Relaxed structures: amorphous As36Ge26Te38

A learned potential made each cell by melting and quenching, and DFT then relaxed it at 0 K.

A cell of the glass, with its volume free (As36Ge26Te38), relaxed in r2SCAN+rVV10:
100
Lattice="14.4186 0 0 0 14.4186 0 0 0 14.4186" pbc="T T T"
As 11.403 7.956 0.264
As 6.038 5.068 0.509
Ge 2.906 13.811 0.457
As 2.216 5.149 0.87
As 4.153 6.721 0.892
As 13.293 6.474 0.989
Te 6.186 9.347 1.249
As 0.04 2.45 1.281
As 11.291 13.619 1.276
As 8.773 9.409 1.434
Te 2.828 11.411 1.47
As 9.479 6.994 1.659
As 13.025 11.83 1.78
Ge 12.076 9.503 2.149
Ge 12.521 1.14 2.199
Te 0.099 8.556 2.223
Te 6.343 13.713 2.199
Te 2.017 1.066 2.315
As 10.599 2.806 2.322
Te 6.44 3.41 2.541
Ge 4.465 6.626 3.347
As 4.305 12.438 3.375
As 6.943 6.878 3.65
Ge 5.458 10.264 3.603
As 9.143 10.605 3.588
Te 11.564 4.898 3.766
Te 9.331 1.49 4.17
Te 2.814 4.741 4.247
As 10.785 8.864 4.212
Te 13.428 0.103 4.422
As 7.591 4.706 4.519
Te 3.527 8.746 4.558
Te 4.595 1.025 5.078
Ge 13.779 3.93 5.167
Ge 0.263 9.508 5.237
As 7.304 10.296 5.205
Te 1.583 11.945 5.23
Ge 11.358 0.987 5.735
As 13.692 6.382 5.9
As 6.885 7.925 5.857
Te 12.118 10.446 5.876
Ge 4.31 3.478 5.955
Ge 9.807 4.658 5.988
As 9.187 7.284 6.558
As 6.341 4.651 6.664
As 1.357 6.73 7.14
Te 12.233 2.977 7.206
Te 10.368 13.554 7.199
As 4.75 13.969 7.257
Te 1.436 1.613 7.44
Te 7.468 2.473 7.638
As 0.872 12.518 7.649
As 12.037 6.512 7.717
As 0.509 8.949 7.738
Te 4.517 10.406 7.968
Ge 12.433 8.914 8.122
As 3.357 3.248 8.195
Te 8.529 10.274 8.4
Ge 5.171 1.584 8.563
Te 4.137 6.779 8.61
As 2.585 14.016 8.557
Ge 2.01 10.613 8.74
Ge 8.434 7.624 8.891
As 0.962 5.18 9.009
Ge 11.744 0.225 9.281
Ge 13.243 6.066 9.865
Te 10.101 3.266 10.148
Ge 6.295 7.049 10.054
Te 13.053 12.321 10.124
Te 9.172 0.027 10.304
Ge 11.394 9.492 10.368
Ge 8.341 11.875 10.478
As 2.567 6.181 10.577
Ge 4.832 10.624 10.561
Te 10.023 7.171 10.849
Te 14.365 2.467 10.972
As 6.072 12.725 10.961
Te 4.843 1.315 11.123
Ge 3.839 3.931 11.094
Te 6.408 4.666 11.102
Ge 12.309 4.13 11.185
Te 13.638 8.279 11.241
Te 2.343 10.615 11.34
Te 6.071 8.788 11.971
Ge 12.049 12.314 12.473
Te 9.664 10.856 12.569
Ge 9.091 4.304 12.842
Te 1.457 13.998 12.758
Ge 9.351 0.145 12.967
As 11.777 0.096 13.441
Ge 0.844 2.005 13.373
As 6.055 12.268 13.38
Te 0.733 6.38 13.46
Te 11.708 4.358 13.723
Te 3.253 3.249 13.763
Te 13.701 10.877 13.865
As 8.009 6.321 14.18
As 8.408 12.595 14.184
Te 8.288 2.078 14.27
As 5.291 0.027 14.35

A cell of the glass, with its volume free (As36Ge26Te38), relaxed in r2SCAN+rVV10:
100
Lattice="14.4196 0 0 0 14.4196 0 0 0 14.4196" pbc="T T T"
Ge 4.104 7.891 0.082
Te 13.498 5.064 0.286
Ge 9.625 8.987 0.328
Te 8.453 1.672 0.404
Te 6.204 4.895 0.674
Te 2.142 6.261 0.778
As 13.362 1.516 1.016
As 6.804 10.875 0.991
Te 12.099 11.618 1.144
As 5.376 12.953 1.143
As 1.644 13.182 1.12
Ge 12.42 7.318 1.179
As 11.784 3.449 1.422
As 6.173 7.379 1.436
Te 9.925 6.561 1.743
As 3.41 11.606 1.881
Te 1.109 2.463 2.142
Ge 14.332 11.991 2.447
Ge 7.912 3.831 2.5
Te 10.128 0.023 3.013
As 1.879 0.165 3.189
Ge 12.696 0.672 3.221
As 12.808 8.702 3.222
Te 0.817 9.678 3.223
Ge 10.489 11.851 3.225
As 6.573 13.735 3.203
Te 5.811 1.969 3.261
Te 8.105 10.656 3.285
As 1.964 6.638 3.423
Ge 5.345 6.892 3.73
As 3.746 5.005 3.979
As 14.312 5.337 3.968
Ge 9.369 7.786 4.278
As 14.271 13.586 4.332
Te 4.782 9.228 4.738
Te 7.468 5.845 4.789
Te 12.335 2.578 4.927
As 13.429 7.338 5.174
Te 5.179 13.007 5.28
Te 11.537 11.174 5.564
Ge 10.437 0.677 5.771
As 6.506 2.388 5.834
Te 9.035 2.967 5.782
Te 11.106 6.303 5.827
Ge 0.785 4.412 6.101
As 0.694 1.938 6.217
Ge 3.207 4.651 6.405
Te 7.16 14.379 6.594
As 9.175 11.539 6.66
Te 3.343 2.013 6.834
Te 8.45 9.1 7.196
Ge 4.493 8.508 7.258
Te 1.382 11.292 7.353
Te 2.01 7.811 7.608
Ge 10.905 8.206 7.998
Te 13.96 5.442 8.163
As 13.314 13.794 8.196
As 5.751 6.697 8.334
As 10.954 0.016 8.477
Ge 14.227 1.696 8.526
As 12.377 3.362 8.585
As 3.492 5.679 8.636
Te 5.027 10.751 8.565
Ge 9.84 12.28 8.935
Te 9.373 6.42 9.249
As 14.126 10.385 9.193
Te 8.736 2.957 9.317
As 1.972 13.082 9.337
Ge 3.922 2.919 9.612
Te 5.1 0.524 9.906
Ge 1.588 2.189 10.241
As 7.728 12.601 10.25
Ge 5.994 8.419 10.343
As 14.101 12.653 10.264
Ge 3.094 11.106 10.355
Ge 10.211 1.166 10.479
Te 10.996 10.504 10.496
As 1.466 9.261 10.692
As 12.641 3.86 10.989
Ge 10.857 5.618 11.207
As 7.578 3.9 11.458
Te 1.054 4.284 11.745
Te 12.629 7.448 11.7
Ge 8.683 10.811 11.811
As 8.809 14.164 11.826
Te 4.146 7.179 11.941
Te 1.481 0.32 12.113
As 11.91 1.813 12.108
Te 4.779 11.33 12.362
As 5.3 0.226 12.477
Ge 7.283 1.637 12.48
Te 3.782 3.738 12.451
Te 7.98 8.43 12.609
As 9.274 4.986 12.965
Te 0.898 10.199 13.18
As 3.414 1.37 13.572
Ge 10.482 3.012 13.772
As 12.047 8.942 13.77
Te 8.651 12.225 14.085
Ge 3.302 10.234 14.207

A cell of the glass, with its volume free (As36Ge26Te38), relaxed in r2SCAN+rVV10:
100
Lattice="14.5441 0 0 0 14.5441 0 0 0 14.5441" pbc="T T T"
As 7.487 13.435 0.001
Te 3.13 8.181 0.371
Ge 0.798 6.697 0.489
As 10.957 11.036 0.572
As 0.227 12.946 0.728
Te 12.303 4.565 1.005
As 1.877 4.416 1.246
As 9.306 7.397 1.342
Te 6.103 10.161 1.327
Ge 4.464 12.2 1.715
Te 9.337 14.25 1.676
As 0.401 10.72 1.901
Te 7.081 3.448 2.027
Te 3.344 1.364 2.182
As 9.75 9.661 2.227
As 0.028 1.715 2.447
Te 13.127 14.066 2.415
Ge 10.879 5.996 2.684
Ge 7.427 0.992 2.894
Ge 12.455 2.89 3.039
Ge 5.222 14.293 2.965
Te 2.393 11.789 3.318
Te 3.036 5.153 3.454
Ge 11.488 9.616 4.003
As 13.649 10.961 4.065
Te 9.769 4.146 4.284
Te 7.929 11.559 4.251
As 3.074 2.691 4.442
As 12.228 7.27 4.354
As 0.672 2.051 4.828
Te 14.086 4.491 4.817
Ge 10.94 0.193 4.855
Te 4.923 8.362 4.931
Te 8.463 7.087 5.025
Te 0.372 8.848 5.044
Te 8.251 1.127 5.436
Te 4.612 14.172 5.5
Ge 7.307 9.346 5.804
As 4.284 10.7 5.823
Ge 9.977 10.547 5.945
Ge 11.762 3.967 6.037
Ge 7.052 13.376 5.996
As 10.729 7.461 6.322
Te 11.323 12.732 6.581
Ge 2.07 9.999 6.673
Te 11.994 1.566 6.907
As 4.704 3.623 7.739
Ge 6.009 10.373 7.734
Te 1.114 12.218 7.658
As 10.938 5.472 7.784
Te 1.791 1.13 8.084
As 2.249 3.727 8.226
Te 13.246 6.581 8.309
Te 2.436 7.969 8.311
Te 6.913 6.48 8.419
Te 7.428 12.532 8.401
As 5.354 1.49 8.856
Te 8.848 2.516 9.016
Te 11.881 10.592 9.359
Ge 14.401 11.125 9.644
Ge 6.39 8.744 9.662
As 5.379 4.889 9.786
As 13.492 2.877 9.929
Ge 11.999 8.056 10.137
As 3.36 1.011 10.247
As 9.612 7.345 10.226
Ge 1.048 9.065 10.201
Te 4.096 11.926 10.33
As 6.704 2.834 10.48
As 8.592 9.605 10.517
As 2.902 3.405 10.596
As 12.338 0.882 10.782
Ge 10.363 2.426 11.155
Te 0.514 12.935 11.446
Te 11.795 4.55 11.457
Ge 0.658 3.196 11.559
Ge 14.008 7.768 11.563
Ge 2.79 10.064 11.577
Te 9.884 13.084 11.61
Te 4.753 8.232 11.838
As 7.949 0.187 12.408
Te 1.077 5.82 12.361
Ge 9.665 6.025 12.378
As 5.394 12.42 12.543
As 8.273 9.453 12.933
Te 7.113 5.695 13.158
As 11.275 9.474 13.221
As 12.693 0.744 13.278
Ge 6.003 10.152 13.269
As 13.185 12.795 13.283
Te 5.001 1.933 13.374
As 9.365 1.929 13.372
Te 0.649 1.589 13.568
Te 13.838 9.271 13.677
Ge 9.052 11.702 13.677
Ge 7.297 3.209 13.936
Te 3.714 4.425 13.934
As 2.179 10.533 13.919
As 11.006 7.232 14.133
As 3.47 12.693 14.066

A cell of the glass, with its volume free (As36Ge26Te38), relaxed in r2SCAN+rVV10:
100
Lattice="14.4962 0 0 0 14.4962 0 0 0 14.4962" pbc="T T T"
As 6.785 13.131 0.307
Te 12.911 2.387 0.515
Te 12.411 9.249 0.625
Ge 4.379 5.027 0.686
Te 5.358 1.924 0.766
Te 1.709 4.519 1.022
Te 7.679 6.928 1.342
Te 3.768 7.748 1.428
Te 11.46 12.948 1.539
Te 2.495 11.641 1.646
As 14.412 8.02 1.842
As 11.82 5.86 2.038
Te 8.861 2.855 2.121
Ge 4.14 14.364 2.109
Ge 11.377 3.475 2.34
As 2.241 1.405 2.733
Ge 7.285 12.985 2.728
As 5.354 4.194 2.933
Ge 9.787 6.923 2.91
Ge 0.893 10.004 2.943
Te 6.437 10.556 2.938
Te 10.52 9.369 3.446
Ge 9.633 13.478 3.447
As 1.439 4.894 3.588
Ge 2.881 6.904 3.794
As 5.926 0.14 3.879
Ge 3.294 3.264 3.868
Te 13.092 0.526 4.065
Ge 9.641 1.437 4.205
Te 13.634 11.418 4.226
As 11.8 2.697 4.654
Te 5.311 6.237 4.678
Ge 1.112 0.639 4.771
Te 9.137 5.654 5.095
Te 1.907 8.9 5.092
Ge 5.018 10.67 5.172
Te 1.434 12.573 5.337
Te 13.268 6.286 5.4
Te 10.559 12.398 5.677
As 4.923 13.273 5.652
Ge 9.551 9.932 5.819
As 4.003 2.513 6.105
Te 8.055 2.451 6.094
Te 7.089 9.469 6.622
Ge 10.988 6.572 6.697
Ge 4.274 4.839 6.888
Te 1.608 1.966 6.99
Te 7.093 12.873 7.014
As 0.153 5.446 7.539
Te 13.086 9.461 7.668
As 10.574 8.805 7.795
Te 2.549 6.532 7.852
As 7.589 0.774 8
Te 13.62 13.747 8.249
Te 3.142 11.49 8.37
As 9.989 0.325 8.501
Te 10.662 4.762 8.596
Te 5.996 4.112 8.725
Ge 13.845 7.32 9
As 10.007 12.429 9.09
As 4.184 0.443 9.509
Ge 0.984 12.437 9.547
As 5 12.679 9.826
Te 13.76 2.809 9.929
Te 6.079 9.288 9.89
As 7.915 7.451 9.983
Ge 12.07 6.172 10.277
Ge 12.197 12.71 10.279
Te 1.171 8.377 10.524
As 9.645 1.462 10.647
As 14.014 10.711 10.728
Ge 6.368 5.694 10.788
As 2.101 14.353 10.849
As 8.316 12.16 10.855
As 5.843 1.437 11.109
As 11.207 8.246 11.349
Ge 7.869 0.002 11.631
Te 4.087 6.548 11.724
As 0.605 1.593 11.849
As 13.459 4.68 11.773
Te 11.687 0.341 11.947
As 3.362 10.305 11.991
As 8.863 8.168 12.145
Te 2.608 3.263 12.176
As 4.707 12.343 12.338
As 5.298 8.782 12.424
Te 7.716 4.177 12.451
As 9.818 11.412 12.64
Ge 4.274 1.343 12.988
As 11.602 3.616 13.083
Te 14.465 11.768 13.106
As 2.869 13.792 13.108
As 12.679 7.518 13.169
Ge 8.864 6.217 13.631
Ge 10.234 13.504 13.82
As 8.283 0.419 14.024
Ge 1.936 10.255 14.004
Ge 11.233 5.786 14.191
Te 7.922 10.781 14.297
As 1.542 7.818 14.451

A cell of the glass, with its volume free (As36Ge26Te38), relaxed in r2SCAN+rVV10:
100
Lattice="14.4462 0 0 0 14.4462 0 0 0 14.4462" pbc="T T T"
Ge 12.584 7.776 0.146
Te 6.591 12.069 0.127
Te 9.226 1.218 0.605
Ge 3.026 13.604 0.734
As 0.321 2.343 0.874
As 8.846 6.272 0.907
As 14.429 6.26 0.905
Ge 2.145 7.489 0.928
Ge 0.394 10.574 0.893
As 10.211 13.256 0.952
Te 3.705 5.474 1.54
Te 11.621 9.488 1.832
Ge 1.22 0.318 1.893
As 11.555 4.59 2.068
Te 13.836 12.871 2.191
As 5.543 0.833 2.504
Ge 9.542 8.068 2.515
As 4.605 13.002 2.549
Ge 10.174 2.592 2.614
Te 2.476 9.533 2.627
Ge 13.472 3.201 2.805
Te 7.985 10.125 2.875
Te 6.961 5.02 3.467
As 3.782 2.265 3.616
Te 12.053 1.163 3.894
As 6.032 8.678 3.86
As 1.914 0.746 4.196
Te 7.101 14.427 4.431
Te 0.641 4.238 4.502
As 8.86 3.5 4.561
As 10.825 5.027 4.593
As 3.216 13.096 4.585
Te 13.738 7.126 4.792
As 9.947 7.291 4.814
Ge 1.644 8.317 4.904
Te 11.657 11.467 4.918
Ge 7.467 7.029 5.13
As 3.502 6.77 5.473
Te 5.446 10.307 5.845
Ge 4.449 1.783 5.93
Ge 13.093 9.507 5.921
As 5.138 13.884 6.078
Ge 10.78 2.294 6.165
Te 1.101 10.256 6.559
Te 6.097 3.488 6.881
As 2.125 5.53 7.049
Te 9.427 9.817 7.078
Te 14.068 14.146 7.135
Te 9.77 14.417 7.068
Ge 4.61 8.196 7.154
Ge 11.822 12.791 7.161
Te 2.251 1.945 7.383
As 6.665 6.833 7.546
Te 9.368 4.814 7.591
As 11.902 5.402 7.856
Te 12.839 2.915 8.012
As 11.794 9.091 8.014
Ge 6.931 1.566 8.631
As 1.186 7.052 8.779
As 8.436 8.104 8.832
As 3.617 4.566 8.858
Te 7.471 12.238 8.976
As 11.676 11.251 9.166
Te 3.255 12.706 9.166
As 3.264 8.357 9.271
Ge 3.119 0.841 9.571
Ge 8.783 3.145 9.566
Ge 13.935 14.027 9.78
As 1.355 4.781 9.92
Te 14.178 11.444 10.042
Ge 11.176 2.465 10.115
As 4.752 6.541 10.067
Ge 7.717 10.026 10.3
Te 12.06 6.21 10.402
Te 5.139 2.182 10.614
Ge 5.388 12.338 10.601
Te 11.504 14.364 10.736
Te 1.055 1.126 11.158
Ge 9.588 7.008 11.366
Te 5.416 9.879 11.494
Te 8.154 4.698 11.562
As 12.507 3.896 11.709
As 0.861 7.945 11.887
Te 8.125 0.252 11.992
Te 9.651 10.278 12.168
As 2.059 4.544 12.291
Ge 3.775 6.303 12.331
Te 13.3 9.403 12.666
Ge 5.814 13.706 12.679
As 0.09 5.848 12.942
As 2.859 8.43 13.219
Ge 8.873 12.523 13.39
Te 4.071 0.961 13.609
Te 2.015 11.834 13.624
Te 12.98 1.264 13.743
As 11.06 4.057 13.689
As 10.677 6.467 13.673
As 5.401 5.426 13.982
Te 6.903 7.592 14.133
As 12.528 13.168 14.334

A cell of the glass, with its volume free (As36Ge26Te38), relaxed in r2SCAN+rVV10:
100
Lattice="14.3839 0 0 0 14.3839 0 0 0 14.3839" pbc="T T T"
Te 7.185 3.179 0.002
Ge 0.912 5.158 0.034
As 1.164 9.288 0.176
Te 5.895 13.819 0.151
Te 9.448 10.611 0.344
As 3.5 8.428 0.386
Te 0.498 1.721 1.038
Ge 11.881 9.347 0.971
As 1.959 12.612 1.267
Ge 6.867 5.35 1.417
Ge 7.709 8.996 1.494
Te 12.878 11.897 1.644
Ge 4.516 1.02 1.69
Ge 10.34 12.959 1.713
As 5.914 10.553 2.11
Te 10.757 2.366 2.429
Ge 10.72 5.076 2.509
Te 4.411 5.157 2.522
Te 0.34 5.771 2.467
As 4.062 9.012 2.761
As 2.735 14.283 2.915
Ge 2.65 11.002 3.008
Ge 5.783 2.626 3.244
Ge 0.994 3.342 3.438
As 8.372 5.427 3.358
Ge 8.768 7.839 3.392
Te 11.264 8.608 3.578
Te 7.379 14.336 3.677
Te 0.63 9.739 4.068
Ge 13.144 11.7 4.429
Te 10.282 12.282 4.39
As 3.898 12.591 4.38
Ge 9.257 1.609 4.46
Ge 12.366 6.024 4.525
Te 13.016 2.97 4.846
Te 5.624 6.135 4.922
Te 0.014 13.96 5.023
Te 4.067 2.099 5.403
Te 7.569 8.813 5.492
As 10.83 0.138 5.694
As 3.536 7.464 5.871
As 8.164 3.229 6.03
Ge 2.605 4.446 5.981
Ge 2.114 12.775 6.059
As 7.002 13.785 6.272
As 10.487 6.037 6.385
Te 14.344 7.267 6.391
Te 4.287 9.984 6.458
As 9.667 9.853 6.672
Ge 6.341 1.744 6.754
Te 0.54 2.969 7.021
As 1.771 10.665 7.342
Te 12.98 11.294 7.313
As 9.196 14.097 7.458
As 9.603 2.171 7.804
As 11.575 4.432 7.912
Ge 13.973 5.235 8.046
As 10.502 7.873 7.967
Ge 12.807 8.791 8.007
Te 3.258 14.111 8.004
As 4.161 6.899 8.214
As 3.248 4.634 8.479
Te 6.685 6.202 8.523
Ge 8.293 10.358 8.677
Te 12.165 0.958 9.024
Te 6.583 12.33 8.977
Te 5.811 2.231 9.268
As 0.306 13.528 9.339
As 2.391 12.028 9.415
As 1.695 8.054 9.525
Ge 7.079 8.459 9.749
As 1.325 5.583 9.788
Ge 8.317 2.538 9.897
As 4.88 9.545 10.149
As 11.217 5.022 10.331
As 13.673 8.27 10.278
As 12.741 12.392 10.49
Te 10.13 10.572 10.574
As 8.803 4.812 10.816
Ge 11.954 2.69 10.917
Ge 0.472 0.564 11.424
As 14.314 2.986 11.505
Te 3.464 7.773 11.548
Te 8.835 0.618 11.604
Te 6.121 11.358 11.638
Te 8.923 8.261 11.653
As 13.327 10.29 11.715
Te 2.996 0.657 12.075
Te 1.419 10.81 12.429
Te 13.074 13.64 12.835
As 10.695 1.875 12.915
Ge 9.379 3.97 13.114
Te 0.192 7.265 13.135
Te 3.336 4.443 13.702
As 13.624 3.431 13.856
As 3.728 12.389 13.895
Te 6.868 7.28 14.071
As 5.005 10.318 14.201
Te 10.828 5.805 14.318
Ge 2.965 1.945 14.358
